Relaxed structures from a DFT study of interstitial H at the prismatic stacking fault on (11-20) in ZnO (P63mc)

They can include metastable forms and reference structures, such as a clean host or a free molecule. Learned potentials proposed many of the starting structures, and made any amorphous part.

A guest at one site (HO120Zn120, charge +1), relaxed in r2SCAN:
241
Lattice="10.4233 0 0 0 11.2085 0 -2.6058 0 24.4823" pbc="T T T"
Zn -0.023 0.923 0.693
O 3.194 0.942 0.693
Zn 5.17 0.912 0.693
O 8.424 0.926 0.694
O 0.344 4.663 0.694
H 1.309 4.655 0.696
Zn 3.398 4.672 0.693
O 5.66 4.667 0.693
Zn 7.703 4.669 0.694
O 8.33 6.536 0.694
O 3.249 6.576 0.693
Zn 5.277 6.666 0.694
Zn 10.287 6.655 0.694
O 0.605 10.27 0.694
Zn 2.582 10.272 0.693
O 5.811 10.259 0.694
Zn 7.79 10.264 0.694
O 5.817 1.82 2.316
Zn 7.791 1.827 2.319
O 0.591 1.871 2.313
Zn 2.571 1.861 2.318
O 3.247 3.721 2.341
O 8.329 3.739 2.311
O 0.593 7.464 2.304
Zn 2.573 7.478 2.321
O 3.204 9.342 2.312
O 8.429 9.348 2.314
Zn -0.017 9.353 2.323
Zn 5.18 9.362 2.332
Zn -0.14 3.671 2.425
Zn 5.274 3.67 2.428
O 5.82 7.492 2.35
Zn 7.794 7.493 2.352
O 3.207 0.938 3.929
O 8.435 0.936 3.937
O 0.596 4.662 3.924
Zn 2.576 4.673 3.946
Zn -0.014 6.541 3.948
O 3.2 6.537 3.924
O 8.434 6.544 3.939
O 0.614 10.267 3.935
Zn 2.591 10.273 3.945
O 5.826 10.269 3.943
Zn 7.804 10.275 3.947
Zn -0.012 0.918 3.953
Zn 5.182 0.915 3.963
O 5.822 4.685 3.972
Zn 7.795 4.69 3.976
Zn 5.175 6.547 3.961
O 0.618 1.866 5.55
O 3.214 3.742 5.548
O 0.621 7.467 5.55
Zn 2.595 1.87 5.564
O 5.828 1.869 5.55
Zn 7.807 1.871 5.564
Zn -0.006 3.731 5.58
Zn 5.189 3.73 5.594
O 8.441 3.738 5.556
Zn 2.598 7.478 5.565
O 5.83 7.469 5.56
Zn 7.807 7.481 5.571
Zn -0.008 9.334 5.566
O 3.227 9.343 5.55
Zn 5.204 9.335 5.571
O 8.438 9.344 5.552
Zn -0.003 0.922 7.176
O 3.236 0.942 7.165
Zn 5.211 0.923 7.178
O 8.446 0.943 7.166
O 0.63 4.667 7.171
Zn 2.604 4.684 7.179
O 5.842 4.665 7.18
Zn 7.816 4.682 7.182
Zn -0.003 6.531 7.178
O 3.236 6.546 7.166
Zn 5.21 6.529 7.184
O 8.446 6.545 7.169
O 0.63 10.268 7.166
Zn 2.605 10.286 7.174
O 5.842 10.27 7.17
Zn 7.817 10.287 7.176
O 0.647 1.861 8.777
Zn 2.622 1.877 8.801
O 5.859 1.861 8.78
Zn 7.834 1.877 8.803
Zn 0.016 3.727 8.807
O 3.252 3.744 8.778
Zn 5.227 3.725 8.813
O 8.465 3.744 8.782
O 0.648 7.467 8.779
Zn 2.622 7.484 8.802
O 5.86 7.468 8.783
Zn 7.834 7.484 8.805
Zn 0.017 9.333 8.803
O 3.253 9.35 8.777
Zn 5.228 9.333 8.805
O 8.465 9.35 8.779
Zn 0.04 0.969 10.384
O 3.282 0.993 10.385
Zn 5.252 0.968 10.386
O 8.494 0.993 10.387
O 0.677 4.614 10.387
Zn 2.646 4.637 10.384
O 5.889 4.614 10.391
Zn 7.858 4.637 10.387
Zn 0.041 6.575 10.385
O 3.282 6.598 10.384
Zn 5.252 6.575 10.388
O 8.495 6.598 10.387
O 0.677 10.218 10.386
Zn 2.646 10.241 10.383
O 5.889 10.217 10.388
Zn 7.858 10.241 10.385
O 0.679 0.995 12.249
O 3.285 4.613 12.248
O 0.679 6.599 12.25
O 3.285 10.217 12.248
O 8.497 10.217 12.25
Zn 2.648 0.968 12.257
O 5.891 0.994 12.25
Zn 7.86 0.968 12.259
Zn 0.043 4.64 12.259
Zn 5.254 4.639 12.261
O 8.497 4.614 12.251
Zn 2.649 6.574 12.256
O 5.891 6.599 12.252
Zn 7.861 6.574 12.259
Zn 0.043 10.243 12.258
Zn 5.254 10.242 12.259
Zn 0.024 1.879 13.84
Zn 5.235 1.879 13.84
Zn 2.629 3.727 13.836
Zn 7.841 3.727 13.84
Zn 0.024 7.484 13.84
Zn 5.235 7.485 13.841
Zn 2.629 9.333 13.838
Zn 7.841 9.333 13.84
O 3.26 1.861 13.856
O 8.472 1.861 13.858
O 0.654 3.745 13.857
O 5.867 3.745 13.858
O 3.26 7.467 13.855
O 8.472 7.467 13.858
O 0.654 9.35 13.857
O 5.866 9.35 13.858
O 0.641 0.942 15.469
Zn 2.616 0.924 15.464
O 5.853 0.942 15.468
Zn 7.828 0.925 15.467
Zn 0.01 4.683 15.465
O 3.248 4.666 15.463
Zn 5.222 4.683 15.465
O 8.459 4.666 15.467
O 0.641 6.546 15.469
Zn 2.616 6.53 15.463
O 5.854 6.546 15.468
Zn 7.828 6.53 15.467
Zn 0.011 10.287 15.467
O 3.247 10.27 15.466
Zn 5.222 10.287 15.467
O 8.459 10.27 15.469
Zn 0.006 1.872 17.077
O 3.241 1.867 17.082
Zn 5.218 1.872 17.076
O 8.452 1.867 17.086
O 0.634 3.739 17.083
Zn 2.611 3.732 17.065
O 5.847 3.738 17.082
Zn 7.824 3.733 17.072
Zn 0.007 7.478 17.076
O 3.241 7.474 17.079
Zn 5.218 7.479 17.074
O 8.453 7.473 17.084
O 0.635 9.345 17.085
Zn 2.612 9.339 17.073
O 5.847 9.344 17.085
Zn 7.825 9.339 17.076
O 0.628 0.936 18.704
Zn 2.606 0.933 18.687
O 5.838 0.937 18.703
Zn 7.815 0.932 18.69
O -1.978 4.674 18.698
Zn -0.001 4.675 18.686
O 3.234 4.672 18.689
Zn 5.211 4.673 18.684
O 0.628 6.54 18.703
Zn 2.605 6.539 18.682
O 5.839 6.539 18.7
Zn 7.815 6.54 18.689
O -1.977 10.275 18.703
Zn 0 10.277 18.692
O 3.235 10.277 18.699
Zn 5.212 10.278 18.69
O -1.988 1.869 20.321
Zn -0.011 1.868 20.305
O 3.222 1.872 20.32
Zn 5.2 1.869 20.306
O 0.608 3.739 20.321
Zn 2.583 3.734 20.275
O 5.835 3.735 20.314
Zn 7.812 3.734 20.289
O -1.985 7.47 20.321
Zn -0.009 7.475 20.304
O 3.224 7.472 20.311
Zn 5.201 7.478 20.299
O 0.621 9.34 20.32
Zn 2.598 9.338 20.298
O 5.832 9.341 20.318
Zn 7.809 9.337 20.303
O 0.602 0.937 21.94
Zn 2.577 0.916 21.906
O 5.829 0.935 21.933
Zn 7.806 0.92 21.916
O -2.009 4.663 21.946
Zn -0.03 4.672 21.923
O 3.216 4.687 21.897
Zn 5.19 4.689 21.893
O 0.595 6.536 21.945
Zn 2.569 6.549 21.908
O 5.828 6.543 21.931
Zn 7.803 6.542 21.921
O -1.991 10.268 21.935
Zn -0.015 10.272 21.924
O 3.22 10.271 21.927
Zn 5.198 10.274 21.922
Zn 2.669 3.67 23.44
Zn 7.679 3.672 23.445
O 0.642 3.72 23.528
Zn -0.033 7.478 23.547
O 3.214 7.492 23.519
Zn 5.188 7.493 23.517
Zn 2.574 9.363 23.537
Zn 7.8 9.353 23.546
O 3.211 1.82 23.553
Zn 5.186 1.826 23.55
O -2.015 1.872 23.557
Zn -0.035 1.86 23.55
O 5.723 3.738 23.559
O -2.013 7.465 23.566
O 0.598 9.341 23.557
O 5.823 9.347 23.556

A guest at one site (HO120Zn120, charge +1), relaxed in r2SCAN:
241
Lattice="10.4233 0 0 0 11.2085 0 -2.6058 0 24.4823" pbc="T T T"
Zn -0.041 0.941 0.715
Zn 5.204 0.921 0.718
O 8.416 0.937 0.698
O 3.215 0.965 0.701
O 0.545 4.675 0.709
O 5.818 4.671 0.703
Zn 7.806 4.685 0.716
O 3.203 6.528 0.681
Zn 5.198 6.547 0.714
Zn -0.05 6.571 0.699
O 8.404 6.554 0.693
O 0.611 10.293 0.69
Zn 2.585 10.271 0.715
O 5.813 10.267 0.695
Zn 7.793 10.271 0.702
Zn 2.462 4.719 0.915
O 0.606 1.874 2.314
O 5.813 1.866 2.317
Zn 7.79 1.865 2.331
Zn 5.205 3.737 2.334
O 8.403 3.737 2.324
O 0.616 7.478 2.306
Zn 2.593 7.49 2.325
O 5.817 7.472 2.32
Zn 7.796 7.482 2.33
Zn -0.016 9.348 2.318
Zn 5.202 9.342 2.331
O 8.431 9.346 2.312
O 3.222 9.351 2.314
Zn 2.578 1.862 2.355
Zn -0.057 3.726 2.355
O 3.221 3.724 2.36
Zn -0.012 0.93 3.948
O 3.226 0.93 3.94
O 8.436 0.937 3.932
O 0.618 4.673 3.932
O 5.822 4.672 3.94
Zn -0.01 6.544 3.937
O 3.22 6.542 3.924
O 8.437 6.543 3.929
O 0.62 10.274 3.927
O 5.834 10.274 3.934
Zn 7.811 10.277 3.944
Zn 5.204 0.93 3.952
Zn 2.594 4.678 3.993
Zn 7.798 4.681 3.956
Zn 5.199 6.539 3.95
Zn 2.595 10.272 3.952
O 0.627 1.868 5.547
O 0.628 7.47 5.545
O 8.446 9.344 5.549
Zn 2.604 1.867 5.57
O 5.84 1.865 5.553
Zn 7.818 1.873 5.562
Zn -0.004 3.734 5.565
O 3.236 3.732 5.571
Zn 5.214 3.731 5.57
O 8.444 3.741 5.552
Zn 2.604 7.477 5.561
O 5.84 7.47 5.552
Zn 7.818 7.478 5.56
Zn -0.001 9.337 5.557
O 3.236 9.341 5.551
Zn 5.214 9.337 5.563
Zn 0.006 0.923 7.17
O 3.243 0.937 7.171
Zn 5.218 0.922 7.175
O 8.455 0.942 7.166
O 0.635 4.665 7.166
Zn 2.61 4.682 7.187
O 5.849 4.665 7.171
Zn 7.823 4.683 7.175
Zn 0.005 6.53 7.168
O 3.242 6.545 7.164
Zn 5.218 6.528 7.173
O 8.454 6.547 7.165
O 0.637 10.268 7.162
Zn 2.612 10.282 7.173
O 5.849 10.268 7.167
Zn 7.824 10.286 7.171
O 0.652 1.86 8.776
Zn 2.627 1.876 8.801
O 5.864 1.86 8.78
Zn 7.839 1.877 8.799
Zn 0.02 3.726 8.798
O 3.259 3.741 8.785
Zn 5.234 3.726 8.802
O 8.469 3.744 8.779
O 0.652 7.465 8.775
Zn 2.627 7.482 8.798
O 5.864 7.465 8.779
Zn 7.839 7.483 8.798
Zn 0.021 9.331 8.795
O 3.259 9.347 8.778
Zn 5.234 9.331 8.799
O 8.47 9.349 8.777
Zn 0.043 0.966 10.378
O 3.286 0.99 10.386
Zn 5.255 0.967 10.381
O 8.497 0.992 10.386
O 0.679 4.614 10.382
Zn 2.649 4.637 10.384
O 5.891 4.613 10.387
Zn 7.86 4.638 10.38
Zn 0.043 6.575 10.378
O 3.285 6.598 10.385
Zn 5.255 6.574 10.381
O 8.497 6.599 10.386
O 0.679 10.214 10.383
Zn 2.649 10.239 10.381
O 5.891 10.215 10.386
Zn 7.861 10.24 10.381
O 0.68 0.99 12.246
O 5.891 0.992 12.25
Zn 0.042 4.637 12.249
O 3.286 4.614 12.25
O 8.496 4.613 12.249
O 0.679 6.598 12.248
O 5.891 6.599 12.25
O 3.286 10.214 12.249
O 8.497 10.215 12.25
Zn 2.649 0.966 12.254
Zn 7.861 0.967 12.254
Zn 5.255 4.638 12.255
Zn 2.649 6.574 12.254
Zn 7.861 6.574 12.255
Zn 0.043 10.239 12.252
Zn 5.255 10.24 12.255
Zn 0.021 1.876 13.832
Zn 5.234 1.877 13.836
O 0.653 3.742 13.848
Zn 2.628 3.726 13.833
Zn 7.838 3.726 13.834
Zn 0.021 7.482 13.835
Zn 5.233 7.483 13.837
Zn 2.628 9.331 13.836
Zn 7.839 9.332 13.838
O 3.259 1.86 13.855
O 8.47 1.86 13.857
O 5.864 3.744 13.856
O 3.258 7.465 13.856
O 8.47 7.465 13.858
O 0.653 9.347 13.855
O 5.865 9.349 13.858
Zn 0.004 4.682 15.446
O 0.637 0.937 15.463
Zn 2.613 0.922 15.46
O 5.849 0.941 15.469
Zn 7.823 0.923 15.463
O 3.243 4.665 15.464
Zn 5.218 4.683 15.46
O 8.453 4.665 15.467
O 0.636 6.545 15.469
Zn 2.612 6.528 15.461
O 5.848 6.547 15.47
Zn 7.823 6.53 15.465
Zn 0.006 10.282 15.46
O 3.244 10.268 15.467
Zn 5.219 10.286 15.464
O 8.454 10.268 15.471
Zn -0.002 1.867 17.063
O 3.235 1.865 17.081
Zn 5.212 1.873 17.072
O 8.445 1.868 17.086
O 0.63 3.732 17.062
Zn 2.608 3.73 17.065
O 5.838 3.741 17.083
Zn 7.814 3.734 17.069
Zn -0.001 7.477 17.072
O 3.234 7.47 17.083
Zn 5.212 7.478 17.074
O 8.445 7.47 17.088
O 0.63 9.341 17.082
Zn 2.608 9.337 17.072
O 5.84 9.344 17.086
Zn 7.817 9.337 17.076
Zn -0.012 4.678 18.64
O 0.62 0.93 18.693
Zn 2.598 0.93 18.682
O 5.83 0.937 18.703
Zn 7.805 0.93 18.686
O -1.987 4.673 18.702
O 3.216 4.671 18.695
Zn 5.193 4.681 18.679
O 0.614 6.542 18.709
Zn 2.594 6.539 18.684
O 5.831 6.543 18.706
Zn 7.808 6.544 18.696
O -1.986 10.274 18.707
Zn -0.01 10.272 18.682
O 3.228 10.274 18.7
Zn 5.206 10.277 18.691
O -2 1.874 20.32
Zn -0.028 1.862 20.279
O 3.207 1.866 20.317
Zn 5.184 1.864 20.303
O 0.615 3.724 20.274
Zn 2.599 3.737 20.301
O 5.797 3.736 20.311
Zn 7.76 3.726 20.279
O -1.989 7.477 20.328
Zn -0.013 7.49 20.309
O 3.211 7.472 20.314
Zn 5.191 7.482 20.304
Zn 2.597 9.342 20.304
O 5.825 9.346 20.323
Zn 7.801 9.348 20.316
O 0.616 9.351 20.32
Zn -0.144 4.72 21.719
Zn 2.598 0.921 21.916
O 5.81 0.937 21.936
Zn 7.777 0.941 21.919
O 0.609 0.965 21.933
O -2.06 4.675 21.924
O 3.212 4.671 21.931
Zn 5.2 4.685 21.918
Zn 2.592 6.547 21.92
O 5.798 6.554 21.941
Zn 7.767 6.57 21.935
O -1.995 10.293 21.944
Zn -0.021 10.271 21.919
O 3.207 10.266 21.939
Zn 5.187 10.271 21.933
O 0.597 6.529 21.953
Zn -0.099 1.673 23.558
O 3.206 1.831 23.558
O -2.005 1.897 23.558
Zn 5.202 1.852 23.558
Zn 2.764 3.699 23.558
O 5.784 3.739 23.558
Zn 7.761 3.76 23.558
O 0.685 4.061 23.558
H 0.94 5.004 23.558
O -2.012 7.483 23.558
Zn -0.043 7.506 23.558
O 3.189 7.465 23.558
Zn 5.17 7.485 23.558
Zn 2.582 9.34 23.558
O 5.811 9.348 23.558
O 0.599 9.365 23.558
Zn 7.787 9.358 23.558

A guest at one site (HO120Zn120, charge +1), relaxed in r2SCAN:
241
Lattice="10.4233 0 0 0 11.2085 0 -2.6058 0 24.4823" pbc="T T T"
O 2.958 0.944 0.695
Zn 6.012 0.935 0.694
O 8.274 0.94 0.694
Zn 10.317 0.937 0.695
H 3.923 0.952 0.695
O 0.615 4.68 0.695
Zn 2.591 4.684 0.694
O 5.809 4.665 0.694
Zn 7.784 4.695 0.694
O 3.219 6.545 0.695
Zn 5.196 6.543 0.694
Zn -0.02 6.551 0.695
O 8.425 6.556 0.694
Zn 7.891 10.149 0.694
Zn 2.478 10.16 0.694
O 5.864 10.24 0.694
O 0.521 10.279 0.695
O 0.52 1.868 2.312
O 5.862 1.887 2.342
O 3.205 3.735 2.314
Zn 5.185 3.746 2.319
Zn -0.018 3.78 2.32
O 8.431 3.787 2.317
O 0.62 7.467 2.315
Zn 2.597 7.462 2.324
O 5.818 7.474 2.313
Zn 7.794 7.453 2.333
Zn 5.187 9.337 2.322
O 3.207 9.351 2.305
Zn 2.475 1.935 2.426
Zn 7.888 1.937 2.429
Zn -0.015 9.322 2.353
O 8.434 9.324 2.351
O 3.211 0.945 3.924
Zn 5.191 0.933 3.947
O 0.626 4.671 3.938
O 5.822 4.669 3.93
Zn -0.005 6.54 3.948
O 3.229 6.549 3.936
Zn 5.205 6.542 3.946
O 8.441 6.546 3.944
O 0.625 10.271 3.94
Zn 2.6 10.274 3.949
O 5.815 10.278 3.925
Zn -0.014 0.917 3.977
O 8.436 0.922 3.973
Zn 2.603 4.689 3.954
Zn 7.797 4.692 3.964
Zn 7.79 10.268 3.962
O 5.829 1.865 5.55
O 0.632 1.869 5.557
Zn 2.609 1.876 5.581
Zn 7.804 1.877 5.595
Zn -0.002 3.735 5.564
O 3.233 3.741 5.55
Zn 5.21 3.737 5.564
O 8.442 3.738 5.551
O 0.63 7.471 5.553
Zn 2.606 7.481 5.567
O 5.841 7.473 5.551
Zn 7.819 7.48 5.572
Zn -0.002 9.335 5.572
O 3.235 9.349 5.551
Zn 5.212 9.337 5.566
O 8.445 9.347 5.561
Zn 0.008 0.925 7.183
O 3.244 0.94 7.172
Zn 5.218 0.923 7.18
O 8.456 0.942 7.181
O 0.637 4.664 7.167
Zn 2.612 4.684 7.176
O 5.851 4.665 7.166
Zn 7.826 4.684 7.179
Zn 0.008 6.529 7.177
O 3.245 6.547 7.167
Zn 5.22 6.529 7.174
O 8.457 6.546 7.171
O 0.638 10.27 7.17
Zn 2.612 10.284 7.179
O 5.85 10.269 7.166
Zn 7.825 10.286 7.185
O 0.657 1.863 8.783
Zn 2.631 1.88 8.808
O 5.867 1.863 8.779
Zn 7.841 1.882 8.814
Zn 0.025 3.729 8.804
O 3.261 3.746 8.778
Zn 5.236 3.73 8.802
O 8.473 3.746 8.781
O 0.657 7.466 8.78
Zn 2.631 7.482 8.804
O 5.868 7.465 8.778
Zn 7.842 7.482 8.806
Zn 0.026 9.331 8.806
O 3.262 9.348 8.78
Zn 5.237 9.331 8.803
O 8.474 9.348 8.784
Zn 0.05 0.97 10.388
O 3.291 0.992 10.388
Zn 5.26 0.97 10.385
O 8.504 0.993 10.392
O 0.686 4.614 10.388
Zn 2.655 4.637 10.385
O 5.897 4.613 10.386
Zn 7.866 4.638 10.386
Zn 0.049 6.574 10.386
O 3.291 6.597 10.387
Zn 5.261 6.574 10.384
O 8.503 6.598 10.389
O 0.686 10.218 10.388
Zn 2.655 10.24 10.386
O 5.897 10.218 10.385
Zn 7.867 10.24 10.389
O 5.899 0.993 12.249
O 5.899 6.598 12.249
O 0.688 0.993 12.252
Zn 2.657 0.967 12.26
Zn 7.869 0.967 12.262
Zn 0.051 4.639 12.259
O 3.293 4.612 12.25
Zn 5.263 4.639 12.258
O 8.505 4.612 12.251
O 0.688 6.598 12.251
Zn 2.657 6.572 12.259
Zn 7.869 6.573 12.26
Zn 0.052 10.242 12.26
O 3.294 10.216 12.251
Zn 5.263 10.242 12.257
O 8.506 10.216 12.253
Zn 0.032 1.88 13.84
Zn 5.243 1.88 13.837
Zn 2.638 3.728 13.841
Zn 7.85 3.728 13.841
Zn 0.033 7.483 13.841
Zn 5.244 7.483 13.839
Zn 2.638 9.331 13.841
Zn 7.85 9.331 13.842
O 3.269 1.862 13.858
O 8.481 1.862 13.859
O 0.663 3.746 13.859
O 5.875 3.745 13.857
O 3.269 7.465 13.858
O 8.481 7.465 13.859
O 0.664 9.349 13.859
O 5.875 9.348 13.856
O 0.65 0.941 15.468
Zn 2.625 0.924 15.466
O 5.862 0.94 15.464
Zn 7.837 0.924 15.466
Zn 0.019 4.682 15.468
O 3.255 4.665 15.47
Zn 5.23 4.683 15.465
O 8.468 4.665 15.469
O 0.65 6.546 15.47
Zn 2.625 6.529 15.468
O 5.862 6.545 15.467
Zn 7.837 6.529 15.468
Zn 0.019 10.286 15.467
O 3.255 10.269 15.47
Zn 5.23 10.286 15.464
O 8.468 10.269 15.469
Zn 0.015 1.874 17.073
O 3.248 1.868 17.085
Zn 5.225 1.875 17.066
O 8.462 1.869 17.083
O 0.643 3.74 17.087
Zn 2.62 3.735 17.078
O 5.855 3.74 17.083
Zn 7.832 3.735 17.076
Zn 0.015 7.476 17.077
O 3.249 7.471 17.086
Zn 5.226 7.476 17.074
O 8.462 7.471 17.086
O 0.644 9.343 17.085
Zn 2.621 9.337 17.077
O 5.856 9.342 17.08
Zn 7.833 9.337 17.075
O 0.636 0.933 18.699
Zn 2.613 0.932 18.687
O 5.848 0.935 18.69
Zn 7.825 0.934 18.685
O -1.971 4.67 18.704
Zn 0.006 4.675 18.691
O 3.243 4.671 18.705
Zn 5.22 4.674 18.688
O 0.637 6.54 18.704
Zn 2.614 6.538 18.693
O 5.849 6.539 18.7
Zn 7.826 6.537 18.691
O -1.97 10.277 18.701
Zn 0.006 10.275 18.689
O 3.242 10.275 18.704
Zn 5.219 10.277 18.683
O -1.974 1.871 20.316
Zn 0.002 1.873 20.29
O 3.222 1.868 20.322
Zn 5.197 1.873 20.276
O 0.626 3.738 20.322
Zn 2.603 3.739 20.306
O 5.836 3.734 20.321
Zn 7.814 3.738 20.307
O -1.977 7.474 20.319
Zn -0.001 7.478 20.304
O 3.235 7.475 20.321
Zn 5.212 7.477 20.299
O 0.629 9.345 20.322
Zn 2.606 9.34 20.305
O 5.838 9.344 20.312
Zn 7.815 9.337 20.3
O 0.605 0.944 21.947
Zn 2.584 0.935 21.924
O 5.83 0.92 21.898
Zn 7.804 0.918 21.894
O -1.98 4.672 21.934
Zn -0.004 4.687 21.917
O 3.216 4.67 21.941
Zn 5.191 4.691 21.907
O 0.623 6.547 21.936
Zn 2.599 6.543 21.925
O 5.835 6.545 21.928
Zn 7.812 6.541 21.923
O -1.981 10.273 21.932
Zn -0.006 10.273 21.922
O 3.209 10.279 21.946
Zn 5.183 10.267 21.909
Zn -0.131 1.935 23.445
Zn 5.283 1.937 23.442
O 3.256 1.887 23.529
Zn -0.009 7.462 23.547
Zn 5.188 7.453 23.538
Zn 2.581 9.338 23.549
O 5.828 9.323 23.52
Zn 7.802 9.323 23.518
O -2.086 1.869 23.56
O 0.599 3.735 23.558
Zn 2.579 3.747 23.551
O 5.825 3.787 23.554
Zn 7.8 3.78 23.551
O -1.986 7.468 23.557
O 3.212 7.474 23.558
O 0.601 9.351 23.567

A guest at one site (HO120Zn120, charge +1), relaxed in r2SCAN:
241
Lattice="10.4233 0 0 0 11.2085 0 -2.6058 0 24.4823" pbc="T T T"
O 3.327 0.825 0.488
Zn 5.388 0.902 0.632
Zn -0.019 0.94 0.694
O 8.421 0.94 0.697
O 0.603 4.673 0.699
Zn 2.575 4.683 0.687
O 5.797 4.663 0.695
Zn 7.774 4.686 0.675
O 3.213 6.543 0.7
Zn 5.193 6.541 0.688
O 8.429 6.541 0.695
Zn -0.018 6.551 0.686
Zn 2.559 10.149 0.661
O 5.855 10.234 0.682
O 0.609 10.284 0.699
Zn 7.839 10.254 0.687
H 3.133 1.302 1.301
O 5.784 1.856 2.289
Zn 7.783 1.874 2.314
Zn 5.193 3.737 2.314
Zn -0.109 3.805 2.301
O 3.196 3.784 2.349
O 8.364 3.751 2.314
O 0.61 7.474 2.314
Zn 2.586 7.486 2.31
O 5.82 7.472 2.308
Zn 7.798 7.471 2.311
Zn -0.025 9.337 2.321
Zn 5.198 9.336 2.309
O 8.426 9.341 2.323
O 3.214 9.366 2.316
O 0.517 1.896 2.355
Zn 2.289 2.227 2.921
Zn 5.194 0.94 3.934
O 8.365 0.937 3.939
O 0.611 4.666 3.923
O 5.792 4.672 3.933
Zn -0.028 6.549 3.937
O 8.422 6.542 3.933
O 3.228 6.607 3.944
Zn 5.209 6.557 3.939
O 0.599 10.28 3.932
Zn 2.571 10.28 3.941
O 5.794 10.28 3.926
Zn 7.77 10.262 3.938
Zn -0.109 0.895 3.985
O 3.198 0.957 3.982
Zn 7.769 4.686 3.951
Zn 2.586 4.791 3.997
O 0.615 1.868 5.538
O 3.198 3.746 5.546
O 8.422 3.743 5.547
O 0.614 7.471 5.548
O 8.429 9.351 5.547
O 5.796 1.871 5.552
Zn 7.773 1.885 5.573
Zn -0.028 3.74 5.559
Zn 5.185 3.742 5.565
Zn 2.589 7.514 5.582
O 5.828 7.48 5.554
Zn 7.806 7.482 5.562
Zn -0.02 9.336 5.564
Zn 5.195 9.344 5.563
O 3.216 9.376 5.555
Zn 2.589 1.876 5.684
Zn -0.017 0.927 7.18
O 3.24 0.932 7.224
Zn 5.217 0.921 7.19
O 8.435 0.949 7.163
O 0.62 4.665 7.16
Zn 2.593 4.697 7.188
O 5.829 4.668 7.165
Zn 7.806 4.687 7.175
Zn -0.01 6.531 7.174
Zn 5.207 6.536 7.175
O 8.44 6.549 7.165
O 3.23 6.555 7.165
O 0.619 10.275 7.164
Zn 2.593 10.282 7.194
O 5.838 10.268 7.168
Zn 7.813 10.287 7.175
O 0.64 1.865 8.776
Zn 2.613 1.889 8.845
O 5.859 1.867 8.785
Zn 7.833 1.883 8.809
Zn 0.009 3.734 8.803
Zn 5.226 3.732 8.806
O 8.459 3.75 8.775
O 3.249 3.751 8.778
O 0.644 7.466 8.775
Zn 2.619 7.482 8.811
O 5.856 7.466 8.78
Zn 7.831 7.485 8.804
Zn 0.013 9.333 8.804
O 3.252 9.346 8.787
Zn 5.228 9.332 8.806
O 8.462 9.352 8.777
Zn 0.039 0.969 10.387
O 3.288 0.993 10.404
Zn 5.257 0.972 10.393
O 8.495 0.993 10.386
O 0.677 4.614 10.383
Zn 2.646 4.641 10.39
O 5.888 4.615 10.387
Zn 7.857 4.64 10.387
Zn 0.04 6.576 10.386
O 3.284 6.598 10.389
Zn 5.254 6.576 10.389
O 8.494 6.6 10.386
O 0.679 10.219 10.383
Zn 2.649 10.239 10.394
O 5.889 10.219 10.387
Zn 7.858 10.24 10.387
O 0.683 0.992 12.248
O 8.501 4.612 12.248
O 0.683 6.598 12.247
O 8.502 10.214 12.249
Zn 2.652 0.962 12.273
O 5.898 0.992 12.254
Zn 7.866 0.966 12.263
Zn 0.047 4.639 12.259
O 3.289 4.612 12.25
Zn 5.259 4.639 12.263
Zn 2.653 6.572 12.264
O 5.895 6.598 12.25
Zn 7.865 6.573 12.262
Zn 0.048 10.24 12.259
O 3.29 10.212 12.254
Zn 5.26 10.241 12.263
Zn 0.031 1.879 13.84
Zn 5.245 1.879 13.845
Zn 2.638 3.726 13.844
Zn 7.85 3.727 13.843
Zn 0.032 7.481 13.842
Zn 5.245 7.482 13.846
Zn 2.638 9.327 13.847
Zn 7.85 9.33 13.844
O 3.271 1.862 13.861
O 8.48 1.861 13.858
O 0.663 3.744 13.854
O 5.875 3.745 13.857
O 3.27 7.462 13.859
O 8.48 7.464 13.858
O 0.663 9.346 13.854
O 5.876 9.347 13.858
O 0.654 0.938 15.461
Zn 2.629 0.921 15.47
O 5.866 0.939 15.469
Zn 7.841 0.922 15.471
Zn 0.023 4.679 15.469
O 3.26 4.662 15.468
Zn 5.235 4.68 15.472
O 8.471 4.662 15.469
O 0.654 6.542 15.466
Zn 2.629 6.525 15.471
O 5.866 6.544 15.469
Zn 7.841 6.527 15.472
Zn 0.023 10.283 15.467
O 3.261 10.266 15.469
Zn 5.236 10.284 15.471
O 8.471 10.267 15.469
Zn 0.021 1.871 17.067
O 3.259 1.866 17.08
Zn 5.236 1.871 17.079
O 8.468 1.865 17.086
O 0.651 3.736 17.083
Zn 2.629 3.731 17.078
O 5.863 3.738 17.086
Zn 7.84 3.732 17.081
Zn 0.023 7.472 17.077
O 3.258 7.467 17.084
Zn 5.235 7.474 17.081
O 8.469 7.468 17.087
O 0.652 9.337 17.078
Zn 2.63 9.333 17.078
O 5.864 9.34 17.084
Zn 7.841 9.335 17.08
O 0.65 0.926 18.684
Zn 2.628 0.927 18.683
O 5.861 0.932 18.7
Zn 7.836 0.93 18.694
O -1.958 4.667 18.706
Zn 0.019 4.669 18.692
O 3.253 4.668 18.701
Zn 5.231 4.671 18.695
O 0.648 6.534 18.699
Zn 2.626 6.534 18.693
O 5.86 6.537 18.704
Zn 7.837 6.535 18.696
O -1.958 10.272 18.705
Zn 0.019 10.269 18.685
O 3.256 10.27 18.7
Zn 5.233 10.273 18.694
O -1.963 1.867 20.323
Zn 0.012 1.865 20.274
O 3.25 1.867 20.305
Zn 5.227 1.868 20.303
O 0.64 3.73 20.32
Zn 2.62 3.732 20.304
O 5.853 3.735 20.322
Zn 7.83 3.735 20.311
O -1.964 7.47 20.324
Zn 0.013 7.468 20.303
O 3.25 7.469 20.318
Zn 5.227 7.472 20.309
O 0.645 9.333 20.308
Zn 2.622 9.334 20.303
O 5.855 9.339 20.32
Zn 7.831 9.337 20.31
O 0.64 0.922 21.902
Zn 2.621 0.927 21.901
O 5.85 0.93 21.931
Zn 7.821 0.927 21.921
O -1.971 4.667 21.943
Zn 0.005 4.675 21.916
O 3.236 4.664 21.933
Zn 5.213 4.673 21.922
O 0.637 6.531 21.929
Zn 2.615 6.533 21.92
O 5.845 6.537 21.938
Zn 7.821 6.537 21.928
O -1.967 10.274 21.941
Zn 0.008 10.262 21.907
O 3.24 10.269 21.935
Zn 5.218 10.271 21.924
Zn -0.04 1.919 23.414
O 3.255 1.88 23.515
Zn 5.239 1.879 23.529
Zn 2.601 3.74 23.539
Zn 7.803 3.749 23.548
Zn -0.004 7.447 23.534
Zn 5.208 7.468 23.545
O 0.633 9.318 23.531
Zn 2.614 9.318 23.531
Zn 7.813 9.337 23.539
O -1.989 1.869 23.568
O 0.617 3.742 23.568
O 5.831 3.749 23.561
O -1.98 7.472 23.559
O 3.231 7.454 23.555
O 5.841 9.336 23.55
